Relaxed structures from a DFT study of Al on Ga's site at the threading screw (c-type) dislocation in GaN (P63mc)

They can include metastable forms and reference structures, such as a clean host or a free molecule. Learned potentials proposed many of the starting structures, and made any amorphous part.

The defect in the dipole's cell (AlGa335N336, charge -1, net moment 1 μB), relaxed in r2SCAN:
672
Lattice="17.5781 -19.2567 2.5678 20.6375 19.2567 -2.5087 0 0 10.3674" pbc="T T T"
N 15.381 13.306 -1.386
N 16.966 10.54 -1.334
N 23.314 10.564 -1.302
N 24.9 13.325 -1.289
N 20.139 10.555 -1.24
N 18.549 13.316 -1.185
N 21.725 13.324 -1.157
N 23.299 16.091 -0.987
Ga 13.748 8.709 -0.913
Ga 26.525 8.718 -0.889
N 20.123 16.084 -0.943
Ga 15.345 11.462 -0.795
Ga 15.341 5.956 -0.655
Ga 24.921 5.985 -0.679
Ga 16.94 8.709 -0.68
Ga 23.329 8.726 -0.666
Ga 24.929 11.471 -0.731
Ga 20.134 8.72 -0.595
Ga 18.536 11.464 -0.615
Ga 21.732 11.47 -0.594
Ga 16.935 14.215 -0.568
Ga 18.538 5.967 -0.507
Ga 21.731 5.978 -0.512
Ga 20.129 14.214 -0.456
Ga 23.325 14.219 -0.506
Ga 23.324 3.241 -0.351
Ga 16.948 3.217 -0.325
Ga 20.139 3.226 -0.278
N 4.257 3.244 -0.249
Ga 18.52 16.957 -0.235
Ga 21.709 16.964 -0.221
Ga 12.195 0.464 0.023
Ga 15.379 0.469 -0.006
Ga 18.559 0.472 0.005
Ga 21.729 0.483 0.012
Ga 24.877 0.515 -0.026
N 32.829 3.216 -0.003
N 7.499 3.234 0.061
N 9.265 0.39 0.236
Ga 2.641 2.29 0.234
Ga 23.375 -2.262 0.379
Ga 5.833 2.289 0.355
Ga 34.47 2.263 0.383
N 28.241 -3.166 0.487
Ga 13.821 -2.285 0.482
N 9.053 5.957 0.505
N 31.233 5.955 0.472
Ga 26.557 -2.233 0.601
Ga 31.273 2.209 0.623
N 29.6 3.19 0.625
N 10.62 8.713 0.699
N 29.658 8.722 0.734
Ga 24.977 -5.009 0.785
N 8.949 -3.15 0.778
N 10.739 3.22 0.811
Ga 32.873 5.003 0.848
N 7.432 -5.931 0.921
Ga 12.242 -5.028 0.908
Ga 10.634 -2.247 0.939
Ga 9.052 2.388 0.875
Ga 7.396 5.037 0.875
N 28.072 5.951 0.928
N 12.22 5.952 0.975
N 13.791 8.705 1.043
Ga 10.65 -7.779 1.141
Ga 26.567 -7.771 1.084
N 31.381 -3.159 1.148
N 26.489 8.724 1.067
Ga 28.147 -4.981 1.192
Ga 8.987 7.788 1.153
N 15.392 11.448 1.158
N 24.903 11.492 1.225
N 5.818 -3.168 1.318
N 26.49 3.171 1.327
Ga 29.719 4.987 1.306
N 15.368 5.926 1.302
N 24.901 5.954 1.276
N 16.963 8.692 1.274
N 23.314 8.721 1.288
N 18.555 11.468 1.339
Ga 29.738 -7.775 1.449
Ga 9.064 -4.99 1.364
N 13.796 3.142 1.441
Ga 10.582 5.031 1.394
N 18.547 5.937 1.448
N 21.726 5.949 1.442
N 20.137 8.709 1.358
N 21.728 11.48 1.359
N 16.982 14.231 1.386
N 23.315 14.251 1.448
Ga 7.48 -7.779 1.498
N 34.524 -3.168 1.521
Ga 29.733 -2.189 1.525
Ga 12.163 7.796 1.54
Ga 28.118 7.785 1.542
N 20.144 14.237 1.497
N 16.965 3.17 1.632
N 23.326 3.183 1.608
Ga 31.325 -5.022 1.687
N 7.166 -0.374 1.666
N 28.246 0.35 1.674
N 20.145 3.181 1.678
Ga 13.755 10.547 1.651
Ga 26.525 10.556 1.716
N 18.559 16.996 1.717
N 21.723 17.002 1.733
Ga 5.879 -5.036 1.786
N 4.171 -0.392 1.809
Ga 28.127 2.281 1.821
Ga 26.53 5.044 1.81
Ga 15.344 7.79 1.843
Ga 24.931 7.805 1.847
Ga 15.37 13.267 1.845
Ga 7.399 -2.255 1.891
N 1.034 -0.41 1.857
N 32.897 -0.38 1.872
N 36.082 -0.412 1.928
N 15.406 0.397 1.95
N 24.96 0.413 1.934
Ga 13.749 5.033 1.871
Ga 16.95 10.533 1.896
Ga 23.335 10.557 1.928
Ga 24.932 13.313 1.938
N 29.538 -0.281 2.035
N 12.248 0.293 1.978
N 18.577 0.42 1.961
N 21.76 0.426 1.967
Ga 18.543 7.794 1.999
Ga 21.737 7.804 2.001
Ga 20.14 10.549 1.99
Ga 18.544 13.292 2.045
Ga 12.228 2.223 2.057
Ga 16.946 5.046 2.099
Ga 23.336 5.056 2.08
Ga 21.737 13.302 2.072
Ga 4.253 -2.281 2.191
Ga 32.904 -2.291 2.159
N 2.627 2.352 2.19
Ga 20.142 5.053 2.162
Ga 23.328 16.055 2.24
N 15.414 -16.026 2.307
N 18.622 -16.02 2.252
N 17.009 -2.337 2.278
N 20.2 -2.327 2.26
N 23.406 -2.325 2.337
Ga 8.807 0.345 2.31
Ga 15.376 2.291 2.32
Ga 24.94 2.309 2.274
N 34.452 2.342 2.343
N 5.81 2.381 2.305
Ga 20.134 16.043 2.285
N 13.832 -2.362 2.434
Ga 18.559 2.302 2.397
Ga 21.748 2.309 2.392
N 17.008 -13.288 2.504
N 20.217 -13.282 2.512
N 18.608 -5.072 2.485
N 21.807 -5.064 2.533
N 18.61 -10.548 2.607
N 17.008 -7.815 2.631
N 20.211 -7.807 2.618
N 15.414 -5.083 2.584
N 26.645 -2.356 2.574
Ga 2.608 0.462 2.592
Ga 5.722 0.474 2.587
N 31.238 2.414 2.62
N 13.794 -13.295 2.653
N 23.429 -13.284 2.693
N 15.403 -10.556 2.684
N 21.817 -10.544 2.686
N 25.006 -5.049 2.74
Ga 16.999 -0.453 2.7
Ga 20.175 -0.445 2.7
Ga 23.364 -0.432 2.722
Ga 26.569 -0.436 2.717
Ga 34.49 0.441 2.693
Ga 31.372 0.536 2.673
Ga 37.664 0.453 2.67
Ga 17.025 -16.973 2.804
N 13.81 -7.821 2.795
N 23.412 -7.798 2.757
Ga 13.841 -0.459 2.754
N 8.966 2.272 2.83
N 7.425 5.064 2.828
N 32.849 5.069 2.805
N 12.199 -10.545 2.909
N 25.018 -10.544 2.919
N 12.23 -5.094 2.861
N 10.679 -2.422 2.899
N 26.603 -7.789 3.041
Ga 18.611 -3.202 2.977
Ga 21.8 -3.188 3.012
Ga 4.207 3.215 2.977
Ga 15.421 -14.229 3.125
Ga 18.612 -14.22 3.061
Ga 21.798 -14.217 3.149
N 10.609 -7.777 3.098
Ga 15.44 -3.213 3.067
Ga 10.716 -0.536 3.109
N 9.033 7.774 3.111
Ga 17.017 -11.473 3.238
Ga 20.204 -11.464 3.241
Ga 17.024 -5.964 3.204
Ga 20.206 -5.951 3.182
N 28.206 -5.05 3.154
Ga 25.006 -3.159 3.188
Ga 32.866 3.183 3.229
Ga 15.428 -8.726 3.342
Ga 18.613 -8.713 3.257
Ga 21.798 -8.704 3.324
Ga 23.391 -5.937 3.312
N 9.011 -4.995 3.325
Ga 7.38 3.183 3.273
N 29.63 5.013 3.272
Ga 13.827 -11.48 3.387
Ga 23.387 -11.462 3.404
N 29.787 -7.788 3.407
Ga 13.851 -5.98 3.384
Ga 12.3 -3.244 3.365
N 10.627 4.976 3.356
Ga 24.977 -8.702 3.541
N 7.435 -7.76 3.456
N 29.942 -2.46 3.482
N 12.204 7.76 3.498
N 28.068 7.786 3.499
Ga 12.237 -8.716 3.57
Ga 26.561 -5.936 3.61
N 31.42 -5.076 3.637
N 13.791 10.537 3.607
Ga 10.649 -11.484 3.679
Ga 10.655 -5.942 3.727
N 5.849 -4.984 3.745
Ga 28.208 -3.214 3.717
Ga 8.98 5.933 3.729
Ga 31.284 5.925 3.697
N 26.49 10.558 3.672
N 27.938 2.238 3.775
N 13.793 4.991 3.829
N 26.454 5.04 3.764
N 15.374 7.77 3.798
N 24.894 7.803 3.8
N 16.969 10.537 3.849
N 15.392 13.3 3.797
Ga 9.064 -8.707 3.901
Ga 28.152 -8.701 3.873
N 7.433 -2.173 3.85
Ga 29.61 3.184 3.89
Ga 10.573 8.711 3.926
N 20.14 10.554 3.944
N 23.314 10.562 3.881
N 24.901 13.325 3.894
Ga 29.752 -5.953 4.04
Ga 9.081 -3.17 3.982
N 12.239 2.179 4.002
Ga 10.565 3.144 4.003
N 23.298 5.039 4.033
N 18.551 7.783 3.952
N 21.723 7.797 3.954
Ga 29.702 8.706 3.961
N 18.552 13.316 3.999
N 21.727 13.323 4.026
Ga 7.48 -5.938 4.147
N 33 -2.258 4.107
N 4.262 -2.234 4.146
Ga 29.708 -0.669 4.117
N 16.961 5.016 4.054
N 20.133 5.03 4.115
N 24.858 2.274 4.224
Ga 12.153 5.94 4.202
Ga 28.105 5.956 4.155
N 20.131 16.083 4.241
N 23.303 16.09 4.196
N 15.376 2.249 4.273
N 21.713 2.276 4.344
Ga 13.749 8.709 4.271
Ga 26.523 8.718 4.295
Ga 31.397 -3.286 4.406
N 18.547 2.267 4.351
Ga 15.349 11.459 4.389
Ga 5.9 -3.18 4.543
N 2.655 0.503 4.544
N 5.855 0.537 4.519
Ga 15.341 5.956 4.529
Ga 24.919 5.982 4.504
Ga 16.941 8.708 4.504
Ga 23.329 8.726 4.517
Ga 24.929 11.471 4.453
N 26.323 -0.537 4.642
N 31.314 0.4 4.618
N 34.509 0.484 4.642
N 37.687 0.494 4.623
Ga 26.498 3.243 4.565
Ga 20.135 8.719 4.588
Ga 18.537 11.464 4.569
Ga 21.733 11.47 4.589
Ga 16.939 14.217 4.616
N 13.77 -0.51 4.71
N 16.964 -0.492 4.654
N 20.136 -0.485 4.652
N 23.278 -0.485 4.67
Ga 13.739 3.205 4.664
Ga 18.537 5.967 4.677
Ga 21.73 5.978 4.671
Ga 20.132 14.213 4.728
Ga 23.327 14.219 4.677
N 17.015 -16.917 4.761
Ga 34.528 -3.221 4.753
Ga 23.317 3.239 4.836
N 18.59 -3.23 4.932
Ga 7.51 -0.405 4.904
Ga 27.934 0.451 4.941
N 4.255 3.243 4.935
Ga 16.946 3.217 4.859
Ga 20.135 3.227 4.906
Ga 18.533 16.96 4.948
N 18.609 -14.174 5.015
N 15.386 -3.236 5.023
N 21.793 -3.226 4.968
Ga 4.264 -0.45 5.042
Ga 21.714 16.964 4.963
N 15.409 -14.182 5.081
N 21.806 -14.164 5.102
N 20.207 -5.966 5.137
N 25.009 -3.225 5.149
Ga 1.066 -0.461 5.085
Ga 32.898 -0.489 5.101
Ga 36.096 -0.471 5.15
N 10.465 -0.407 5.089
N 17.007 -11.444 5.191
N 20.21 -11.437 5.194
N 18.608 -8.705 5.211
N 17.001 -5.971 5.158
Ga 12.194 0.463 5.207
Ga 15.376 0.469 5.177
Ga 18.554 0.471 5.188
Ga 21.717 0.482 5.193
Ga 24.855 0.498 5.167
N 7.498 3.234 5.244
N 32.794 3.187 5.189
N 13.804 -11.45 5.342
N 15.403 -8.71 5.296
N 21.814 -8.703 5.279
N 13.793 -5.969 5.34
N 23.415 -5.964 5.268
N 12.165 -3.21 5.328
N 23.414 -11.444 5.359
N 9.265 0.389 5.419
Ga 2.638 2.289 5.417
Ga 15.418 -16.063 5.532
Ga 18.606 -16.05 5.481
N 12.198 -8.711 5.526
N 25.019 -8.71 5.497
Ga 17.001 -2.285 5.507
Ga 20.187 -2.279 5.487
Ga 5.832 2.288 5.538
N 10.606 -11.476 5.637
N 26.626 -5.944 5.569
Ga 23.376 -2.264 5.56
Ga 34.454 2.26 5.568
Ga 17.012 -13.305 5.732
Ga 20.196 -13.295 5.741
N 10.591 -5.942 5.686
Ga 18.606 -5.037 5.714
N 28.278 -3.138 5.683
Ga 13.821 -2.285 5.666
N 31.222 5.949 5.655
N 9.053 5.956 5.689
Ga 18.607 -10.546 5.837
N 28.2 -8.718 5.83
Ga 20.202 -7.787 5.847
Ga 15.422 -5.042 5.814
Ga 21.794 -5.028 5.762
Ga 26.564 -2.237 5.795
Ga 31.219 2.174 5.841
N 29.557 3.177 5.842
Ga 13.828 -13.312 5.88
Ga 23.38 -13.297 5.919
Ga 15.421 -10.554 5.914
Ga 21.794 -10.54 5.915
N 9.021 -8.708 5.857
Ga 17.015 -7.795 5.861
N 10.619 8.711 5.883
N 29.657 8.723 5.918
Ga 13.83 -7.799 6.025
Ga 23.389 -7.782 5.986
N 29.799 -5.941 5.997
Ga 24.977 -5.014 5.968
N 8.95 -3.151 5.961
N 10.738 3.219 5.994
Ga 32.86 4.991 6.027
Ga 12.235 -10.558 6.136
Ga 24.981 -10.544 6.146
N 7.433 -5.931 6.104
Ga 12.241 -5.029 6.092
Ga 10.634 -2.247 6.123
Ga 9.052 2.388 6.058
Ga 7.395 5.036 6.058
N 28.062 5.96 6.11
N 12.219 5.952 6.159
N 13.79 8.705 6.227
Ga 10.649 -7.78 6.324
Ga 26.571 -7.768 6.267
N 31.428 -3.175 6.339
Ga 8.986 7.786 6.336
N 26.487 8.729 6.251
N 15.392 11.444 6.342
Ga 28.161 -4.97 6.374
N 24.902 11.494 6.409
Ga 9.064 -4.991 6.547
N 5.82 -3.168 6.502
N 26.443 3.224 6.517
Ga 29.703 4.989 6.491
N 15.367 5.927 6.486
N 24.885 5.974 6.458
N 16.962 8.692 6.458
N 20.134 8.711 6.542
N 23.308 8.728 6.471
N 18.554 11.468 6.522
N 21.726 11.483 6.543
Ga 29.741 -7.773 6.635
N 13.794 3.142 6.625
Ga 10.582 5.03 6.577
N 18.544 5.938 6.631
N 21.719 5.954 6.626
N 16.98 14.229 6.57
N 23.314 14.251 6.632
Ga 7.48 -7.779 6.682
N 34.54 -3.164 6.71
Ga 12.162 7.795 6.724
Ga 28.116 7.79 6.726
N 20.142 14.238 6.681
Ga 29.823 -2.165 6.755
N 7.167 -0.374 6.849
N 27.826 0.452 6.817
N 16.961 3.171 6.816
N 23.304 3.193 6.791
Ga 13.753 10.548 6.834
Ga 31.342 -5.026 6.875
N 20.136 3.185 6.861
Ga 26.525 10.559 6.9
N 18.555 16.996 6.902
N 21.721 17.002 6.917
Ga 5.88 -5.036 6.97
N 1.046 -0.41 7.04
N 4.176 -0.392 6.992
Ga 28.049 2.28 7.031
Ga 26.511 5.072 6.996
Ga 15.343 7.79 7.026
Ga 24.924 7.816 7.031
Ga 15.369 13.263 7.029
Ga 7.401 -2.256 7.075
N 36.114 -0.41 7.106
N 32.962 -0.335 7.075
N 15.401 0.398 7.133
N 18.565 0.421 7.144
N 21.727 0.429 7.15
N 24.873 0.415 7.125
Ga 13.748 5.033 7.055
Ga 16.949 10.532 7.08
Ga 23.333 10.562 7.112
Ga 24.932 13.314 7.122
N 30.048 -0.32 7.236
N 12.245 0.293 7.162
Ga 12.226 2.222 7.241
Ga 18.541 7.795 7.183
Ga 21.735 7.808 7.185
Ga 20.139 10.55 7.174
Ga 18.543 13.292 7.228
Ga 32.929 -2.259 7.339
Ga 16.944 5.046 7.283
Ga 20.139 5.055 7.346
Ga 23.329 5.063 7.263
Ga 21.735 13.303 7.255
N 18.618 -16.022 7.436
Ga 4.256 -2.281 7.374
N 20.19 -2.328 7.443
Ga 24.918 2.315 7.446
N 2.631 2.353 7.373
Ga 23.327 16.056 7.424
N 15.403 -16.031 7.489
N 17.005 -2.338 7.462
N 23.383 -2.328 7.52
Ga 8.807 0.345 7.493
Ga 15.374 2.291 7.503
N 5.812 2.381 7.488
N 34.478 2.355 7.527
Ga 20.131 16.043 7.468
N 13.83 -2.362 7.618
Ga 18.553 2.303 7.58
Ga 21.736 2.311 7.574
N 17.004 -13.291 7.687
N 20.215 -13.284 7.695
N 18.604 -5.074 7.668
N 21.8 -5.068 7.717
N 13.786 -13.304 7.837
N 18.607 -10.551 7.791
N 17.006 -7.817 7.814
N 20.208 -7.81 7.801
N 15.412 -5.084 7.768
N 26.603 -2.344 7.771
Ga 2.615 0.463 7.776
Ga 5.724 0.474 7.77
N 31.292 2.378 7.814
N 23.427 -13.286 7.877
N 15.4 -10.56 7.868
N 21.815 -10.546 7.869
N 23.408 -7.803 7.941
N 24.996 -5.058 7.923
Ga 13.839 -0.46 7.938
Ga 16.992 -0.453 7.884
Ga 20.156 -0.446 7.885
Ga 23.318 -0.434 7.906
Ga 26.493 -0.417 7.909
Ga 34.543 0.453 7.878
Ga 37.683 0.456 7.854
Al 31.512 0.558 7.929
Ga 17.019 -16.973 7.987
N 13.809 -7.822 7.979
N 12.229 -5.095 8.044
N 8.967 2.272 8.014
N 7.425 5.064 8.012
N 32.857 5.083 7.983
N 12.196 -10.549 8.093
N 25.015 -10.548 8.102
N 10.678 -2.423 8.083
Ga 18.609 -14.221 8.244
N 26.598 -7.798 8.222
Ga 18.605 -3.204 8.161
Ga 21.787 -3.193 8.195
Ga 4.21 3.215 8.161
Ga 15.416 -14.233 8.308
Ga 21.796 -14.218 8.332
N 10.609 -7.778 8.282
N 28.186 -5.067 8.33
Ga 15.437 -3.214 8.251
Ga 10.716 -0.536 8.293
N 9.033 7.773 8.294
Ga 17.014 -11.475 8.421
Ga 20.202 -11.465 8.425
Ga 18.611 -8.715 8.441
Ga 17.022 -5.966 8.387
Ga 20.202 -5.954 8.366
Ga 24.978 -3.169 8.365
Ga 32.892 3.202 8.401
Ga 15.426 -8.728 8.525
Ga 21.794 -8.706 8.508
Ga 23.383 -5.943 8.496
N 9.011 -4.995 8.508
Ga 12.299 -3.245 8.549
Ga 7.381 3.183 8.457
N 10.627 4.976 8.539
N 29.641 5.02 8.45
Ga 13.823 -11.485 8.57
Ga 23.385 -11.464 8.588
N 7.435 -7.759 8.639
N 29.784 -7.79 8.591
Ga 13.849 -5.982 8.567
Ga 24.973 -8.707 8.724
N 29.885 -2.538 8.681
N 12.203 7.759 8.682
N 28.071 7.786 8.684
Ga 12.236 -8.718 8.753
Ga 26.549 -5.948 8.79
N 31.42 -5.089 8.822
N 13.789 10.537 8.79
Ga 10.647 -11.488 8.862
Ga 10.654 -5.942 8.91
N 5.848 -4.983 8.928
Ga 28.155 -3.231 8.887
Ga 8.981 5.933 8.913
Ga 31.291 5.931 8.879
N 26.49 10.559 8.856
N 7.432 -2.173 9.034
N 27.969 2.268 8.983
Ga 29.657 3.18 9.035
N 13.793 4.99 9.013
N 26.458 5.05 8.953
N 15.374 7.77 8.982
N 24.893 7.805 8.986
Ga 9.064 -8.706 9.084
Ga 28.149 -8.703 9.056
N 18.551 7.783 9.136
N 21.723 7.798 9.138
Ga 10.573 8.71 9.11
Ga 29.704 8.708 9.144
Ga 29.742 -5.951 9.219
Ga 9.08 -3.17 9.166
Ga 29.766 -0.673 9.168
N 12.24 2.179 9.186
Ga 10.566 3.143 9.187
N 16.962 5.016 9.238
N 23.301 5.042 9.217
Ga 7.48 -5.937 9.331
N 32.984 -2.262 9.287
N 4.261 -2.234 9.33
N 20.134 5.03 9.299
Ga 28.115 5.953 9.338
N 24.869 2.285 9.401
Ga 12.153 5.94 9.386
N 15.377 2.249 9.457
N 18.551 2.267 9.535
N 21.719 2.277 9.529
Ga 31.378 -3.297 9.58
Ga 5.9 -3.18 9.727
N 2.657 0.503 9.728
N 5.856 0.537 9.703
Ga 26.509 3.25 9.738
N 16.968 -0.491 9.839
N 20.145 -0.483 9.839
N 31.368 0.454 9.817
N 34.527 0.487 9.833
N 37.692 0.494 9.808
Ga 13.74 3.205 9.848
N 17.025 -16.914 9.944
Ga 34.521 -3.222 9.93
N 13.771 -0.509 9.894
N 23.3 -0.48 9.86
N 26.401 -0.474 9.876
N 18.591 -3.229 10.116
Ga 7.51 -0.405 10.088
Ga 28.041 0.487 10.051
N 18.612 -14.172 10.199
N 15.387 -3.235 10.207
N 21.794 -3.224 10.153
Ga 4.266 -0.45 10.226
N 15.415 -14.174 10.264
N 21.807 -14.164 10.286
N 17.001 -5.97 10.342
N 20.207 -5.964 10.321
N 25.005 -3.217 10.327
Ga 1.069 -0.461 10.27
Ga 32.914 -0.496 10.276
Ga 36.104 -0.473 10.339
N 10.465 -0.406 10.273
N 17.009 -11.44 10.375
N 20.211 -11.436 10.378
N 18.609 -8.703 10.394
N 13.807 -11.444 10.525
N 23.413 -11.445 10.542
N 15.404 -8.708 10.479
N 21.814 -8.702 10.462
N 13.793 -5.968 10.524
N 23.415 -5.962 10.453
N 12.165 -3.21 10.512
Ga 15.435 -16.053 10.717
Ga 18.613 -16.047 10.664
N 12.198 -8.708 10.71
N 25.016 -8.712 10.681
Ga 17.001 -2.285 10.691
Ga 20.188 -2.278 10.671
N 10.608 -11.471 10.82
N 26.617 -5.951 10.752
Ga 17.017 -13.3 10.916
Ga 20.199 -13.293 10.925
N 10.591 -5.941 10.87
Ga 18.607 -5.036 10.898
Ga 21.794 -5.027 10.946
Ga 18.608 -10.544 11.021
N 9.021 -8.707 11.041
N 28.198 -8.72 11.014
Ga 17.016 -7.794 11.044
Ga 20.203 -7.786 11.031
Ga 15.422 -5.042 10.998
Ga 13.835 -13.305 11.062
Ga 23.38 -13.297 11.103
Ga 15.423 -10.551 11.097
Ga 21.794 -10.539 11.099
Ga 13.83 -7.798 11.209
Ga 23.39 -7.78 11.17
N 29.789 -5.943 11.178
Ga 12.237 -10.555 11.319
Ga 24.98 -10.545 11.33
